Relaxed structures from a DFT study of these cases:
- an N dangling bond (backed by two Si) with added F near the interface of Si3N4 on Si(001)
- an N dangling bond (backed by two Si) near the interface of Si3N4 on Si(001)

They can include metastable forms and reference structures, such as a clean host or a free molecule. Learned potentials proposed many of the starting structures, and made any amorphous part.

A periodic cell (FH18N72Si163, charge -1), relaxed in r2SCAN:
254
Lattice="11.5491 0 0 0 11.5491 0 0.5542 0.4135 28.1478" pbc="T T T"
N 6.864 3.489 0.033
N 11.397 5.04 0.101
Si 6.577 8.888 0.063
N 6.604 10.568 0.203
H 0.069 6.017 0.252
N 4.033 3.912 0.468
N 4.164 0.144 0.618
Si 9.732 0.431 0.832
Si 9.92 4.544 0.972
Si 9.728 8.438 0.978
Si 2.472 3.454 1.154
Si 5.636 3.759 1.209
Si 2.817 7.702 1.34
Si 2.55 11.489 1.268
Si 5.654 11.352 1.45
Si 5.212 7.795 1.566
Si 9.98 2.357 2.224
Si 2.121 5.646 2.353
Si 9.768 6.365 2.385
Si 5.881 5.767 2.515
Si 9.633 10.173 2.499
Si 5.995 1.88 2.579
Si 2.159 9.608 2.598
Si 2.276 1.793 2.715
Si 5.715 9.628 2.967
Si 8.04 2.144 3.724
Si 0.181 6.034 3.71
Si 0.208 2.134 3.797
Si 7.869 6.029 3.777
Si 0.096 9.857 3.784
Si 3.963 5.748 3.896
Si 7.828 9.822 3.97
Si 4.153 1.913 4.064
Si 3.834 9.709 4.242
Si 0.184 4.092 5.12
Si 7.929 4.06 5.12
Si 0.164 0.207 5.199
Si 7.894 0.254 5.229
Si 0.164 7.902 5.153
Si 4.047 3.908 5.31
Si 3.946 7.673 5.331
Si 7.853 7.861 5.253
Si 4.004 0.106 5.501
Si 9.827 4.046 6.521
Si 9.808 0.168 6.605
Si 2.063 4.017 6.571
Si 6.021 4.02 6.565
Si 2.018 7.827 6.622
Si 5.929 7.823 6.607
Si 9.808 7.841 6.563
Si 2.011 0.19 6.694
Si 6.013 0.175 6.688
Si 9.81 2.141 7.92
Si 9.812 5.935 7.944
Si 2.037 2.142 7.991
Si 5.976 2.138 7.982
Si 2.053 5.917 7.967
Si 5.967 5.919 7.965
Si 5.971 9.745 7.976
Si 2.067 9.754 7.975
Si 9.805 9.756 7.953
Si 7.908 2.147 9.318
Si 4.007 2.15 9.296
Si 7.886 5.943 9.316
Si 11.711 5.923 9.342
Si 4.008 5.95 9.289
Si 7.883 9.733 9.34
Si 4.018 9.768 9.305
Si 11.684 2.146 9.351
Si 11.716 9.737 9.35
Si 4.016 0.181 10.592
Si 7.889 0.18 10.598
Si 11.716 0.169 10.62
Si 3.997 4.067 10.683
Si 7.879 4.064 10.717
Si 11.716 4.056 10.745
Si 4.014 7.843 10.698
Si 7.871 7.816 10.74
Si 11.727 7.812 10.745
Si 5.949 0.224 11.916
Si 2.102 0.207 11.95
Si 5.913 4.088 12.043
Si 9.798 11.67 11.956
Si 2.111 4.083 12.099
Si 9.797 4.074 12.089
Si 2.119 7.833 12.12
Si 5.915 7.83 12.098
Si 9.797 7.784 12.103
Si 2.149 2.104 13.348
Si 5.88 2.128 13.306
Si 9.812 2.057 13.251
Si 9.795 9.761 13.344
Si 2.072 9.862 13.323
Si 5.976 9.874 13.271
Si 2.141 5.938 13.602
Si 5.878 5.919 13.56
Si 9.803 5.923 13.59
Si 7.86 2.017 14.504
Si 11.729 2.035 14.583
Si 4.045 10.037 14.562
Si 7.864 9.736 14.667
Si 11.704 9.797 14.703
Si 4.027 2.208 14.786
Si 7.811 5.849 14.912
Si 11.761 5.942 14.985
Si 4.024 5.936 15.119
Si 7.859 11.721 15.902
Si 7.874 3.738 16.045
Si 4.115 8.242 15.966
Si 11.644 11.743 16.013
Si 4.02 0.295 16.119
Si 11.719 3.805 16.084
Si 7.774 7.868 16.143
Si 11.835 8.005 16.236
Si 3.998 3.818 16.577
H 9.599 9.808 17.11
Si 9.683 0.699 17.271
Si 9.799 3.172 17.27
Si 9.74 8.323 17.306
Si 1.996 0.272 17.392
Si 2.352 8.726 17.385
Si 6.046 11.711 17.372
Si 5.907 8.541 17.454
Si 6.192 3.208 17.611
Si 1.804 3.337 17.726
N 6.091 10.142 18.164
N 2.117 10.288 18.253
N 6.324 1.55 18.421
N 1.629 1.67 18.465
N 2.749 7.488 18.533
H 6.323 6.629 18.714
N 5.646 7.391 18.725
N 9.804 4.022 18.848
N 6.665 4.373 18.859
N 1.311 4.553 18.916
H 11.566 7.251 18.879
H 6.832 10.109 18.877
N 3.972 5.142 19.357
Si 4.154 6.871 19.395
N 11.15 9.922 19.416
Si 9.94 11.18 19.386
Si 1.335 7.396 19.525
Si 8.216 4.102 19.643
Si 9.843 8.74 19.616
Si 11.322 4.266 19.751
Si 1.26 10.198 19.799
Si 0.801 1.397 20.047
Si 5.351 4.339 20.085
N 8.773 10.101 20.114
N 10.686 0.893 20.201
Si 6.386 1.731 20.206
Si 2.449 4.941 20.237
H 10.065 1.669 20.407
N 5.068 2.741 20.566
N 7.814 2.66 20.575
N 0.505 2.949 20.644
N 1.626 8.779 20.553
N 1.705 6.376 20.785
N 1.621 11.581 20.812
H 6.179 8.866 20.901
H 4.028 10.213 20.949
N 9.313 7.786 20.983
N 8.418 5.064 21.058
H 6.339 6.15 21.167
N 4.12 7.22 21.156
N 10.956 5.076 21.27
N 5.818 5.321 21.424
Si 2.553 7.743 21.522
N 6.037 0.698 21.586
Si 8.367 9.253 21.601
Si 9.599 6.163 21.672
N 6.643 9.316 21.689
N 3.054 4.447 21.783
N 4.037 10.466 21.937
Si 11.243 3.489 22.037
Si 8.305 3.603 21.96
Si 4.319 5.718 22.163
Si 2.715 11.567 22.239
N 3.209 1.666 22.332
Si 4.957 2.018 22.259
Si 5.75 10.669 22.322
N 9.777 2.758 22.355
H 11.603 8.769 22.497
Si 2.514 3.157 22.817
F 5.213 3.581 22.846
H 11.037 11.536 22.833
N 11.321 7.97 23.053
N 2.413 8.108 23.107
N 0.824 3.057 23.204
N 8.985 9.54 23.239
N 9.293 6.418 23.412
N 7.995 3.806 23.68
Si 9.83 8.079 23.828
N 2.124 10.888 23.816
N 10.902 11.507 23.843
N 8.226 0.933 23.928
Si 9.1 2.406 23.887
N 4.236 5.936 23.888
Si 1.125 7.443 23.938
N 5.297 1.689 24.031
N 6.186 10.706 24.037
N 1.378 5.802 24.1
H 4.419 7.912 24.241
Si 9.236 11.072 24.216
Si 2.685 9.281 24.3
N 3.042 3.504 24.408
H 0.609 5.291 24.523
Si 8.39 5.317 24.458
Si 6.596 0.778 24.556
Si 2.844 5.189 24.738
N 4.295 8.804 24.713
Si 12.014 2.763 24.833
Si 0.815 11.551 24.797
N 7.042 6.276 24.885
N 10.297 2.526 25.036
Si 5.496 5.598 24.997
Si 4.432 2.722 25.108
N 1.42 8.455 25.323
Si 5.576 9.722 25.297
N 1.283 1.496 25.574
N 10.113 8.377 25.558
N 5.225 4.101 25.78
N 11.944 4.099 25.906
N 8.831 10.803 25.902
N 9.105 4.871 26.001
Si 10.306 3.716 26.227
N 11.905 10.713 26.169
N 6.598 0.941 26.293
N 6.993 8.796 26.317
Si 11.676 9.034 26.262
N 3.908 1.745 26.44
Si 6.767 7.031 26.446
Si 8.832 9.184 26.37
N 2.818 5.324 26.492
N 4.757 10.554 26.525
N 5.194 6.481 26.564
H 3.997 10.028 26.936
Si 5.024 0.604 27.04
Si 2.282 1.719 26.994
Si 4.444 5.027 27.06
Si 8.021 11.884 27.101
Si 1.412 4.585 27.163
H 10.239 3.231 27.607
Si 8.579 5.045 27.672
N 7.774 6.536 27.707
Si 12.001 11.055 27.849
N 9.046 1.299 27.951
N 2.014 3.192 27.977
N 11.612 9.227 28.038
N 2.026 11.874 28.04
H 7.758 2.934 28.129
H 8.388 7.263 28.068
H 2.988 8.302 28.059
N 8.859 8.934 28.078

A periodic cell (FH18N72Si163, charge -1), relaxed in r2SCAN:
254
Lattice="11.5491 0 0 0 11.5491 0 0.5542 0.4135 28.1478" pbc="T T T"
N 6.894 3.504 0.037
Si 6.57 8.9 0.028
N 11.44 5.017 0.101
N 6.586 10.592 0.151
H 0.114 5.993 0.258
N 4.053 3.888 0.442
N 4.176 0.174 0.601
Si 9.731 0.438 0.818
Si 9.965 4.528 0.986
Si 9.726 8.452 0.973
Si 2.519 3.438 1.128
Si 5.641 3.771 1.187
Si 2.82 7.709 1.319
Si 2.565 11.495 1.261
Si 5.667 11.367 1.433
Si 5.209 7.795 1.515
Si 9.988 2.352 2.234
Si 2.14 5.644 2.333
Si 9.783 6.369 2.375
Si 5.891 5.782 2.486
Si 9.634 10.184 2.495
Si 6.003 1.896 2.568
Si 2.168 9.61 2.589
Si 2.282 1.798 2.706
Si 5.721 9.623 2.934
Si 8.041 2.15 3.726
Si 0.199 6.042 3.698
Si 0.218 2.132 3.799
Si 7.874 6.037 3.76
Si 0.104 9.869 3.776
Si 3.978 5.759 3.879
Si 7.823 9.831 3.96
Si 4.16 1.917 4.055
Si 3.848 9.718 4.226
Si 0.187 4.1 5.112
Si 7.929 4.071 5.114
Si 0.17 7.91 5.145
Si 0.169 0.21 5.202
Si 7.894 0.258 5.227
Si 7.856 7.868 5.242
Si 4.05 3.918 5.297
Si 3.952 7.682 5.319
Si 4.007 0.11 5.494
Si 9.827 4.053 6.516
Si 9.808 0.172 6.603
Si 2.066 4.024 6.564
Si 6.019 4.026 6.56
Si 2.024 7.836 6.615
Si 5.931 7.828 6.6
Si 9.81 7.847 6.555
Si 2.016 0.192 6.693
Si 6.012 0.178 6.687
Si 9.806 2.146 7.917
Si 9.809 5.941 7.94
Si 2.034 2.147 7.987
Si 5.971 2.143 7.98
Si 2.049 5.925 7.962
Si 5.963 5.925 7.962
Si 5.968 9.747 7.975
Si 2.065 9.758 7.977
Si 9.802 9.76 7.952
Si 7.902 2.149 9.317
Si 4.001 2.153 9.297
Si 7.881 5.945 9.314
Si 11.706 5.929 9.341
Si 4.001 5.954 9.289
Si 7.878 9.735 9.341
Si 4.015 9.771 9.309
Si 11.68 2.149 9.35
Si 11.712 9.741 9.353
Si 4.007 0.184 10.596
Si 7.88 0.183 10.601
Si 11.707 0.173 10.626
Si 3.986 4.069 10.684
Si 7.869 4.065 10.717
Si 11.705 4.06 10.745
Si 4.004 7.844 10.703
Si 7.862 7.817 10.741
Si 11.715 7.816 10.752
Si 5.939 0.226 11.923
Si 2.093 0.207 11.96
Si 5.901 4.088 12.043
Si 9.786 11.675 11.962
Si 2.098 4.082 12.102
Si 9.785 4.076 12.092
Si 2.107 7.834 12.127
Si 5.907 7.829 12.102
Si 9.782 7.787 12.114
Si 5.869 2.132 13.313
Si 9.796 2.062 13.261
Si 2.058 9.86 13.335
Si 5.963 9.873 13.276
Si 2.133 2.105 13.358
Si 9.773 9.768 13.354
Si 2.124 5.935 13.608
Si 5.865 5.915 13.562
Si 9.783 5.921 13.598
Si 7.845 2.032 14.52
Si 11.711 2.029 14.596
Si 4.035 10.026 14.573
Si 7.841 9.75 14.683
Si 11.683 9.793 14.712
Si 4.015 2.205 14.794
Si 7.79 5.85 14.927
Si 11.742 5.934 14.992
Si 4.011 5.93 15.12
Si 7.822 11.741 15.921
Si 4.09 8.226 15.978
Si 11.616 11.735 16.029
Si 4.001 0.288 16.122
Si 7.859 3.743 16.078
Si 11.706 3.797 16.098
Si 7.737 7.875 16.149
Si 11.797 7.995 16.242
Si 3.992 3.818 16.583
H 9.559 9.799 17.13
Si 9.649 0.691 17.288
Si 9.789 3.167 17.292
Si 9.7 8.314 17.314
Si 2.315 8.691 17.386
Si 6.009 11.727 17.402
Si 1.981 11.795 17.391
Si 5.876 8.552 17.464
Si 6.173 3.21 17.653
Si 1.804 3.321 17.728
N 6.065 10.157 18.167
N 2.09 10.257 18.253
N 1.643 1.649 18.469
N 6.238 1.562 18.488
N 2.712 7.434 18.519
N 5.595 7.438 18.745
N 9.812 4.005 18.883
N 6.682 4.309 18.936
N 1.321 4.53 18.931
H 11.526 7.144 18.852
H 6.762 10.113 18.919
H 6.4 6.997 19.176
N 3.983 5.125 19.401
Si 4.131 6.873 19.402
N 11.099 9.898 19.395
Si 9.899 11.158 19.397
Si 1.292 7.312 19.5
Si 9.802 8.708 19.628
Si 8.236 4.038 19.693
Si 11.335 4.239 19.775
Si 1.207 10.158 19.778
Si 0.803 1.366 20.036
Si 5.385 4.401 20.148
N 10.689 0.878 20.164
N 8.746 10.07 20.158
Si 6.448 1.714 20.253
Si 2.462 4.907 20.261
H 10.07 1.65 20.388
N 1.514 8.718 20.518
N 7.924 2.55 20.597
N 0.548 2.92 20.654
N 5.246 2.826 20.82
N 1.671 6.323 20.793
N 1.597 11.534 20.804
H 4.014 10.221 20.897
N 9.276 7.725 20.991
N 4.029 7.294 21.132
H 6.078 8.598 21.137
N 8.406 4.961 21.152
N 10.941 5.019 21.307
N 5.766 5.564 21.312
N 6.009 0.581 21.527
Si 2.454 7.74 21.512
Si 8.335 9.189 21.623
H 6.668 5.464 21.744
Si 9.589 6.116 21.722
N 6.611 9.214 21.75
N 3.124 4.443 21.807
N 4.002 10.42 21.898
Si 8.445 3.466 22.009
Si 11.302 3.437 22.058
Si 4.937 1.824 22.209
Si 4.302 5.861 22.158
Si 2.679 11.507 22.227
N 3.209 1.616 22.328
Si 5.71 10.576 22.316
N 9.896 2.599 22.374
H 11.579 8.754 22.516
Si 2.572 3.16 22.828
H 11.046 11.508 22.82
N 11.3 7.942 23.055
N 2.374 8.108 23.097
N 0.892 3.047 23.222
N 8.97 9.507 23.247
F 5.949 4.344 23.379
N 9.285 6.402 23.453
N 8.234 3.751 23.73
N 2.126 10.86 23.805
N 10.914 11.472 23.83
N 8.259 0.906 23.897
N 5.43 1.94 23.895
Si 9.229 2.324 23.935
N 4.244 6.041 23.903
Si 9.822 8.059 23.853
Si 1.107 7.433 23.953
N 6.091 10.78 24.025
N 1.398 5.798 24.098
Si 9.246 11.034 24.205
Si 2.689 9.257 24.3
N 3.144 3.558 24.376
H 4.397 7.833 24.384
Si 6.617 0.834 24.491
H 0.657 5.267 24.548
Si 8.469 5.274 24.542
Si 5.639 5.291 24.638
Si 2.893 5.256 24.749
N 4.304 8.807 24.688
Si 0.531 2.744 24.847
Si 0.829 11.534 24.79
N 7.048 6.163 24.972
N 10.388 2.441 25.108
Si 4.479 2.779 25.13
N 1.417 8.451 25.327
Si 5.582 9.712 25.303
N 1.365 1.471 25.538
N 10.121 8.375 25.567
N 5.237 4.156 25.833
N 12.007 4.084 25.897
N 8.829 10.793 25.88
N 9.197 4.819 26.053
N 6.608 0.972 26.229
N 11.907 10.72 26.167
Si 10.39 3.661 26.282
N 7.006 8.775 26.281
Si 11.678 9.039 26.271
N 3.954 1.709 26.367
Si 8.819 9.172 26.36
N 2.847 5.365 26.485
Si 6.717 6.977 26.49
N 4.789 10.541 26.543
N 5.178 6.654 26.91
Si 5.064 0.595 27.027
Si 2.334 1.703 26.969
H 4.061 10.002 26.993
Si 4.499 5.162 27.07
Si 8.028 11.894 27.061
Si 1.47 4.587 27.154
H 10.398 3.205 27.669
Si 8.63 5.05 27.701
N 7.876 6.553 27.669
Si 12.017 11.065 27.847
N 9.058 1.303 27.915
N 2.074 3.177 27.939
H 8.47 7.29 28.029
N 11.619 9.239 28.041
N 2.053 11.871 28.022
H 7.78 2.947 28.126
H 2.96 8.339 28.054
N 8.861 8.975 28.072

A periodic cell (FH18N72Si163, charge +1), relaxed in r2SCAN:
254
Lattice="11.5491 0 0 0 11.5491 0 0.5542 0.4135 28.1478" pbc="T T T"
Si 6.58 8.941 0.046
N 11.363 5.039 0.064
N 6.581 10.63 0.118
H 0.068 6.002 0.251
N 4.029 3.989 0.395
N 4.172 0.233 0.567
Si 9.727 0.456 0.797
Si 9.891 4.561 0.96
Si 9.724 8.448 0.958
Si 2.481 3.501 1.107
Si 5.62 3.808 1.169
Si 2.558 11.537 1.233
Si 2.809 7.743 1.308
Si 5.66 11.415 1.408
Si 5.207 7.832 1.532
Si 9.959 2.375 2.207
Si 2.114 5.682 2.323
Si 9.757 6.383 2.369
Si 5.876 5.803 2.49
Si 9.626 10.195 2.463
Si 5.981 1.932 2.554
Si 2.162 9.651 2.565
Si 2.27 1.839 2.673
Si 5.713 9.675 2.919
Si 8.022 2.169 3.708
Si 0.174 6.055 3.689
Si 0.199 2.159 3.769
Si 7.858 6.05 3.762
Si 0.092 9.885 3.753
Si 3.955 5.772 3.869
Si 7.82 9.846 3.94
Si 4.138 1.936 4.038
Si 3.835 9.734 4.209
Si 0.171 4.11 5.102
Si 7.915 4.079 5.107
Si 0.153 7.926 5.129
Si 0.154 0.229 5.175
Si 7.878 0.273 5.208
Si 7.838 7.885 5.232
Si 4.033 3.929 5.287
Si 3.935 7.698 5.305
Si 3.991 0.126 5.477
Si 9.812 4.058 6.508
Si 9.794 7.857 6.542
Si 9.794 0.182 6.582
Si 2.05 4.029 6.554
Si 6.004 4.029 6.551
Si 2.006 7.843 6.601
Si 5.914 7.835 6.589
Si 1.998 0.2 6.673
Si 5.997 0.184 6.67
Si 9.79 2.148 7.907
Si 5.948 5.928 7.95
Si 9.793 5.947 7.927
Si 9.786 9.769 7.936
Si 2.021 2.149 7.975
Si 5.957 2.142 7.969
Si 2.036 5.929 7.951
Si 2.048 9.764 7.962
Si 5.95 9.753 7.961
Si 3.988 2.145 9.287
Si 7.886 2.14 9.311
Si 11.666 2.146 9.336
Si 7.866 5.942 9.303
Si 11.691 5.926 9.328
Si 3.989 5.95 9.278
Si 7.862 9.734 9.325
Si 11.694 9.741 9.338
Si 3.998 9.768 9.295
Si 3.991 0.175 10.59
Si 7.861 0.171 10.599
Si 11.69 0.171 10.613
Si 3.977 4.061 10.672
Si 7.855 4.059 10.705
Si 11.691 4.053 10.732
Si 3.991 7.84 10.69
Si 7.847 7.814 10.728
Si 11.701 7.812 10.734
Si 2.073 0.193 11.949
Si 5.919 0.202 11.925
Si 5.89 4.075 12.039
Si 9.774 11.66 11.955
Si 2.087 4.069 12.085
Si 9.77 4.06 12.081
Si 2.091 7.824 12.109
Si 5.893 7.821 12.092
Si 9.769 7.777 12.097
Si 9.772 2.045 13.255
Si 2.116 2.092 13.342
Si 5.857 2.112 13.307
Si 9.774 9.748 13.347
Si 2.035 9.844 13.323
Si 5.939 9.85 13.291
Si 2.112 5.921 13.586
Si 5.855 5.907 13.553
Si 9.773 5.908 13.579
Si 7.825 2.001 14.53
Si 11.693 2.001 14.576
Si 3.995 9.996 14.578
Si 7.844 9.735 14.671
Si 11.677 9.745 14.721
Si 3.998 2.173 14.781
Si 7.785 5.84 14.912
Si 11.733 5.907 14.968
Si 3.994 5.93 15.102
Si 7.825 11.705 15.938
Si 4.046 8.211 16.005
Si 11.612 11.705 16.005
Si 3.982 0.262 16.12
Si 7.842 3.731 16.07
Si 11.674 3.775 16.069
Si 7.764 7.865 16.135
Si 11.811 7.933 16.258
Si 3.965 3.806 16.539
H 9.639 9.741 17.193
Si 9.668 0.65 17.294
Si 9.766 3.139 17.28
Si 9.732 8.244 17.331
Si 5.889 8.532 17.42
Si 5.991 11.687 17.391
Si 1.959 11.775 17.379
Si 2.268 8.624 17.454
Si 6.136 3.212 17.626
Si 1.773 3.312 17.685
N 6.038 10.118 18.198
N 2.063 10.242 18.262
N 1.607 1.644 18.455
N 6.218 1.55 18.467
H 6.271 6.531 18.562
N 5.652 7.333 18.657
N 2.688 7.463 18.678
N 9.774 4.017 18.862
N 6.631 4.338 18.947
N 1.312 4.542 18.898
H 6.822 10.074 18.863
N 4.009 5.165 19.447
Si 4.165 6.917 19.378
Si 9.933 11.112 19.406
H 11.7 7.192 19.465
N 11.139 9.839 19.52
Si 9.829 8.661 19.626
Si 8.208 4.057 19.673
Si 11.305 4.269 19.725
Si 1.239 10.167 19.8
Si 0.758 1.388 20.008
Si 1.532 7.363 19.979
Si 5.322 4.329 20.124
N 8.745 10.041 20.117
N 10.664 0.851 20.213
Si 6.43 1.693 20.206
Si 2.45 4.781 20.22
H 10.026 1.628 20.355
N 7.868 2.571 20.59
N 0.479 2.942 20.608
N 1.795 8.886 20.71
N 5.21 2.788 20.785
H 4.106 10.565 20.787
N 1.587 11.581 20.798
N 9.265 7.727 20.993
H 6.17 8.732 20.979
N 8.316 5.015 21.122
N 2.029 6.19 21.072
N 4.242 7.437 21.086
N 10.926 5.074 21.246
N 5.919 0.547 21.477
N 5.483 5.381 21.624
H 6.138 6.164 21.616
Si 3.193 8.65 21.644
Si 8.38 9.198 21.604
N 3.1 4.187 21.729
Si 9.555 6.125 21.683
N 6.644 9.219 21.741
N 3.962 10.306 21.775
Si 8.342 3.526 21.993
Si 11.256 3.477 22.016
Si 3.644 5.944 22.063
Si 4.902 1.822 22.188
Si 2.578 11.512 22.245
Si 5.789 10.58 22.315
N 3.208 1.534 22.364
N 9.818 2.723 22.364
H 11.587 8.851 22.437
F 5.992 4.558 22.679
Si 2.498 3.057 22.826
H 11.028 11.604 22.8
N 11.358 8.028 22.985
N 2.546 8.23 23.107
N 0.817 2.995 23.186
N 8.991 9.525 23.225
N 9.33 6.407 23.418
N 8.065 3.77 23.709
N 8.239 0.932 23.843
N 5.451 2.035 23.829
N 4.047 6.003 23.807
Si 1.197 7.503 23.799
Si 9.874 8.074 23.81
N 2.117 10.867 23.819
N 10.904 11.524 23.809
Si 9.153 2.387 23.907
N 1.353 5.842 23.993
N 6.079 10.838 24
Si 9.245 11.066 24.175
H 0.507 5.381 24.301
H 4.419 7.931 24.334
N 3.046 3.519 24.359
Si 2.697 9.295 24.433
Si 6.615 0.906 24.461
Si 8.384 5.317 24.461
Si 2.758 5.202 24.725
N 4.348 8.872 24.708
Si 12.002 2.757 24.831
N 6.998 6.291 24.787
Si 0.799 11.561 24.787
Si 5.399 5.699 24.866
N 10.304 2.5 25.082
Si 4.451 2.822 25.058
N 1.427 8.425 25.293
Si 5.618 9.786 25.316
N 1.303 1.498 25.534
N 10.129 8.392 25.532
N 5.196 4.21 25.699
N 11.952 4.127 25.847
N 8.826 10.826 25.848
N 9.104 4.893 25.99
N 11.924 10.699 26.141
N 6.604 1.024 26.192
Si 10.318 3.75 26.226
N 6.998 8.839 26.24
N 3.94 1.766 26.317
Si 11.684 9.019 26.252
Si 8.837 9.208 26.336
N 5.132 6.587 26.442
Si 6.735 7.07 26.354
N 2.777 5.369 26.455
N 4.771 10.617 26.509
Si 2.313 1.736 26.943
Si 5.053 0.668 27.003
Si 4.423 5.125 26.999
H 4.107 10.056 27.027
Si 8.028 11.934 27.034
Si 1.393 4.598 27.137
H 10.294 3.289 27.613
N 7.727 6.566 27.616
Si 8.551 5.081 27.653
Si 12.017 11.07 27.825
N 9.064 1.334 27.882
N 2.044 3.206 27.913
H 8.31 7.298 28.017
H 2.992 8.344 28.022
N 8.851 8.963 28.04
N 11.615 9.232 28.015
N 2.054 11.893 27.983
H 7.753 2.968 28.112
N 7.392 3.929 28.133
